Relaxed structures from a DFT study of Hf(OMe)4 adsorbed on bare α-MoO3(010)

They can include metastable forms and reference structures, such as a clean host or a free molecule. Learned potentials proposed many of the starting structures, and made any amorphous part.

A slab (C4H12HfMo18O58), relaxed in r2SCAN+rVV10 with the first 27 atoms held:
93
Lattice="11.0355 0 0 0 11.7096 0 0 0 30" pbc="T T F"
O 2.753 3.767 5
O 6.432 3.767 5
O 10.111 3.767 5
O 2.753 7.671 5
O 6.432 7.671 5
O 10.111 7.671 5
O 2.753 11.574 5
O 6.432 11.574 5
O 10.111 11.574 5
Mo 2.754 3.602 6.657
Mo 6.432 3.602 6.657
Mo 10.111 3.602 6.657
Mo 2.754 7.505 6.657
Mo 6.432 7.505 6.657
Mo 10.111 7.505 6.657
Mo 2.754 11.409 6.657
Mo 6.432 11.409 6.657
Mo 10.111 11.409 6.657
O 2.754 1.868 6.876
O 6.432 1.868 6.876
O 10.111 1.868 6.876
O 2.754 5.771 6.876
O 6.432 5.771 6.876
O 10.111 5.771 6.876
O 2.754 9.674 6.876
O 6.432 9.674 6.876
O 10.111 9.674 6.876
O 0.915 0.001 7.213
O 4.589 0.001 7.193
O 8.275 0.001 7.193
O 0.915 3.895 7.2
O 4.591 3.892 7.193
O 8.274 3.892 7.192
O 0.915 7.805 7.191
O 4.592 7.806 7.186
O 8.272 7.806 7.186
O 2.755 -0.001 9.031
O 10.11 -0.001 9.031
O 6.432 3.901 9.022
O 2.749 7.799 9.022
O 6.432 7.796 9.022
O 10.115 7.799 9.022
O 6.432 11.707 8.995
O 2.755 3.892 9.052
O 10.109 3.892 9.052
O 0.915 5.931 9.334
O 4.587 5.937 9.29
O 8.278 5.937 9.29
O 0.915 9.831 9.334
O 4.59 9.823 9.309
O 8.274 9.823 9.309
O 0.915 2.018 9.373
O 4.605 2.028 9.419
O 8.26 2.028 9.419
Mo 0.915 0.289 9.547
Mo 4.601 0.285 9.569
Mo 8.264 0.284 9.569
Mo 0.915 4.2 9.585
Mo 4.595 4.21 9.572
Mo 8.269 4.21 9.571
Mo 0.914 8.096 9.56
Mo 4.592 8.093 9.551
Mo 8.272 8.093 9.55
O 4.669 0.026 11.211
O 8.195 0.026 11.211
O 0.914 0.089 11.223
O 0.915 4.071 11.246
O 4.642 4.135 11.233
O 8.223 4.135 11.232
O 0.914 7.933 11.22
O 4.589 7.936 11.211
O 8.276 7.935 11.211
O 2.633 1.862 12.371
O 10.231 1.863 12.37
H 4.673 1.974 12.68
H 8.19 1.975 12.68
C 3.736 2.139 13.217
C 9.127 2.14 13.216
Hf 0.913 1.407 13.259
H 0.025 9.577 13.53
H 1.799 9.581 13.521
H 3.714 3.178 13.56
H 9.15 3.179 13.56
C 0.914 9.967 14.038
O 0.912 11.364 14.047
H 3.746 1.484 14.1
H 9.118 1.485 14.099
O 0.914 2.588 14.759
H 0.921 9.583 15.062
C 0.913 3.14 16.038
H 0.033 3.775 16.18
H 1.806 3.755 16.19
H 0.9 2.354 16.801

A slab (C4H12HfMo18O58), relaxed in r2SCAN+rVV10 with the first 27 atoms held:
93
Lattice="11.0355 0 0 0 11.7096 0 0 0 30" pbc="T T F"
O 2.753 3.767 5
O 6.432 3.767 5
O 10.111 3.767 5
O 2.753 7.671 5
O 6.432 7.671 5
O 10.111 7.671 5
O 2.753 11.574 5
O 6.432 11.574 5
O 10.111 11.574 5
Mo 2.754 3.602 6.657
Mo 6.432 3.602 6.657
Mo 10.111 3.602 6.657
Mo 2.754 7.505 6.657
Mo 6.432 7.505 6.657
Mo 10.111 7.505 6.657
Mo 2.754 11.409 6.657
Mo 6.432 11.409 6.657
Mo 10.111 11.409 6.657
O 2.754 1.868 6.876
O 6.432 1.868 6.876
O 10.111 1.868 6.876
O 2.754 5.771 6.876
O 6.432 5.771 6.876
O 10.111 5.771 6.876
O 2.754 9.674 6.876
O 6.432 9.674 6.876
O 10.111 9.674 6.876
O 0.914 0 7.219
O 0.916 3.896 7.196
O 4.591 3.897 7.194
O 8.271 3.901 7.187
O 0.916 7.805 7.192
O 4.591 7.806 7.194
O 8.272 7.805 7.187
O 4.59 11.706 7.187
O 8.276 11.704 7.189
O 2.751 3.894 9.049
O 6.432 3.893 9.023
O 10.109 3.896 9.017
O 2.755 7.799 9.046
O 6.438 7.804 9.005
O 10.104 7.803 9.015
O 2.757 11.704 9.02
O 6.428 11.708 9.017
O 10.116 11.704 9.047
O 8.276 2.029 9.322
O 0.914 5.933 9.316
O 4.594 5.927 9.313
O 8.269 5.927 9.336
O 0.914 9.827 9.346
O 0.911 2.018 9.369
O 4.59 2.026 9.363
O 4.595 9.834 9.352
O 8.27 9.84 9.356
Mo 0.923 0.282 9.549
Mo 4.598 0.287 9.576
Mo 8.267 0.296 9.57
Mo 0.906 4.203 9.561
Mo 4.595 4.197 9.566
Mo 8.27 4.192 9.56
Mo 0.909 8.093 9.568
Mo 4.598 8.097 9.556
Mo 8.271 8.101 9.559
O 0.972 0.077 11.22
O 4.612 0.117 11.232
O 8.207 0.166 11.226
O 8.271 4.027 11.218
O 0.864 4.067 11.221
O 4.622 4.069 11.228
O 0.856 7.904 11.22
O 4.664 7.9 11.208
O 8.259 7.919 11.216
H 2.769 2.26 11.848
C 2.784 2.288 12.948
O 2.272 9.865 12.915
H 2.7 7.853 13.053
H 8.664 9.751 13.154
O 10.254 11.06 13.164
H 3.812 2.091 13.268
H 2.511 3.303 13.253
O 1.899 1.357 13.481
H 4.014 8.944 13.522
C 2.93 8.798 13.556
Hf 1.12 11.291 13.597
C 9.096 10.55 13.767
H 8.343 11.337 13.876
H 2.622 8.712 14.604
H 9.313 10.137 14.761
O 1.13 10.899 15.465
C 1.282 11.021 16.846
H 1.715 0.283 17.106
H 1.942 10.235 17.227
H 0.314 10.928 17.347

A slab (C4H12HfMo18O58), relaxed in r2SCAN+rVV10 with the first 27 atoms held:
93
Lattice="11.0355 0 0 0 11.7096 0 0 0 30" pbc="T T F"
O 2.753 3.767 5
O 6.432 3.767 5
O 10.111 3.767 5
O 2.753 7.671 5
O 6.432 7.671 5
O 10.111 7.671 5
O 2.753 11.574 5
O 6.432 11.574 5
O 10.111 11.574 5
Mo 2.754 3.602 6.657
Mo 6.432 3.602 6.657
Mo 10.111 3.602 6.657
Mo 2.754 7.505 6.657
Mo 6.432 7.505 6.657
Mo 10.111 7.505 6.657
Mo 2.754 11.409 6.657
Mo 6.432 11.409 6.657
Mo 10.111 11.409 6.657
O 2.754 1.868 6.876
O 6.432 1.868 6.876
O 10.111 1.868 6.876
O 2.754 5.771 6.876
O 6.432 5.771 6.876
O 10.111 5.771 6.876
O 2.754 9.674 6.876
O 6.432 9.674 6.876
O 10.111 9.674 6.876
O 0.916 3.9 7.194
O 4.592 3.904 7.194
O 8.272 3.905 7.193
O 0.915 7.802 7.196
O 4.594 7.8 7.198
O 8.271 7.799 7.196
O 0.915 11.707 7.193
O 4.593 11.706 7.191
O 8.271 11.704 7.19
O 2.753 3.899 9.037
O 6.432 3.901 9.011
O 10.114 3.899 9.02
O 2.754 7.8 9.034
O 6.434 7.801 9.048
O 10.111 7.801 9.03
O 2.75 11.703 9.024
O 6.431 11.699 9.038
O 10.114 11.7 9.024
O 0.914 2.027 9.344
O 4.594 2.023 9.31
O 8.271 2.019 9.289
O 0.915 5.929 9.347
O 0.916 9.831 9.345
O 4.592 9.838 9.336
O 8.272 9.837 9.34
O 4.592 5.93 9.383
O 8.275 5.93 9.397
Mo 0.914 0.291 9.564
Mo 4.589 0.293 9.56
Mo 8.273 0.293 9.556
Mo 0.913 4.194 9.568
Mo 4.598 4.188 9.566
Mo 8.27 4.186 9.555
Mo 0.915 8.097 9.568
Mo 4.594 8.104 9.572
Mo 8.275 8.102 9.58
O 0.913 0.126 11.222
O 4.568 0.155 11.221
O 8.29 0.173 11.219
O 8.266 3.937 11.2
O 0.896 4.03 11.228
O 4.622 3.971 11.216
O 0.907 7.932 11.228
O 4.575 7.966 11.232
O 8.305 7.972 11.24
H 6.343 9.966 11.983
H 2.947 6.116 12.089
H 9.509 6.095 12.584
C 3.136 5.809 13.127
C 6.563 9.939 13.06
H 2.905 4.743 13.212
H 7.624 10.174 13.191
O 7.597 5.875 13.314
H 9.213 4.625 13.53
C 8.978 5.69 13.454
O 4.458 6.054 13.48
H 5.967 10.723 13.537
O 6.259 8.692 13.593
H 2.443 6.369 13.765
Hf 6.106 6.847 14.084
H 9.365 6.194 14.347
O 6.26 6.734 15.985
C 6.256 6.743 17.378
H 7.084 6.141 17.766
H 5.32 6.328 17.764
H 6.364 7.763 17.759

A slab (C4H12HfMo18O58), relaxed in r2SCAN+rVV10 with the first 27 atoms held:
93
Lattice="11.0355 0 0 0 11.7096 0 0 0 30" pbc="T T F"
O 2.753 3.767 5
O 6.432 3.767 5
O 10.111 3.767 5
O 2.753 7.671 5
O 6.432 7.671 5
O 10.111 7.671 5
O 2.753 11.574 5
O 6.432 11.574 5
O 10.111 11.574 5
Mo 2.754 3.602 6.657
Mo 6.432 3.602 6.657
Mo 10.111 3.602 6.657
Mo 2.754 7.505 6.657
Mo 6.432 7.505 6.657
Mo 10.111 7.505 6.657
Mo 2.754 11.409 6.657
Mo 6.432 11.409 6.657
Mo 10.111 11.409 6.657
O 2.754 1.868 6.876
O 6.432 1.868 6.876
O 10.111 1.868 6.876
O 2.754 5.771 6.876
O 6.432 5.771 6.876
O 10.111 5.771 6.876
O 2.754 9.674 6.876
O 6.432 9.674 6.876
O 10.111 9.674 6.876
O 0.915 3.899 7.192
O 4.592 3.897 7.191
O 8.271 3.9 7.192
O 0.913 7.806 7.194
O 4.593 7.808 7.192
O 8.273 7.803 7.194
O 0.915 11.704 7.199
O 4.592 11.704 7.195
O 8.272 11.706 7.195
O 2.752 3.893 9.04
O 6.434 3.893 9.025
O 10.107 3.897 9.023
O 2.754 7.803 9.014
O 6.434 7.802 9.017
O 10.109 7.802 9.039
O 2.756 11.704 9.044
O 6.432 11.705 9.028
O 10.11 11.703 9.035
O 0.913 2.031 9.341
O 4.593 2.03 9.345
O 8.274 2.026 9.341
O 0.916 5.928 9.314
O 4.593 5.923 9.294
O 8.27 5.929 9.341
O 0.914 9.833 9.374
O 4.596 9.834 9.389
O 8.272 9.833 9.35
Mo 0.916 0.296 9.569
Mo 4.597 0.294 9.58
Mo 8.271 0.292 9.568
Mo 0.909 4.198 9.56
Mo 4.594 4.197 9.559
Mo 8.27 4.194 9.563
Mo 0.919 8.093 9.567
Mo 4.592 8.09 9.555
Mo 8.269 8.098 9.566
O 0.902 0.148 11.229
O 8.257 0.133 11.228
O 4.626 0.156 11.239
O 8.271 4.029 11.221
O 0.884 4.06 11.221
O 4.61 4.074 11.222
O 0.942 7.888 11.219
O 4.595 7.851 11.201
O 8.244 7.929 11.225
H 2.654 2.163 11.959
H 10.222 10.018 12.001
H 5.69 9.983 12.722
C 2.873 2.142 13.036
H 10.142 8.667 13.148
C 10.343 9.738 13.057
H 3.947 2.301 13.164
O 3.723 9.791 13.303
H 2.336 2.977 13.496
C 5.089 9.582 13.547
O 0.589 10.036 13.502
O 2.478 0.932 13.595
H 5.3 8.512 13.634
H 9.586 10.286 13.629
Hf 2.257 10.8 14.081
H 5.416 10.075 14.471
O 2.433 10.681 15.98
C 2.383 10.7 17.372
H 2.488 0.013 17.748
H 1.432 10.295 17.731
H 3.194 10.095 17.79
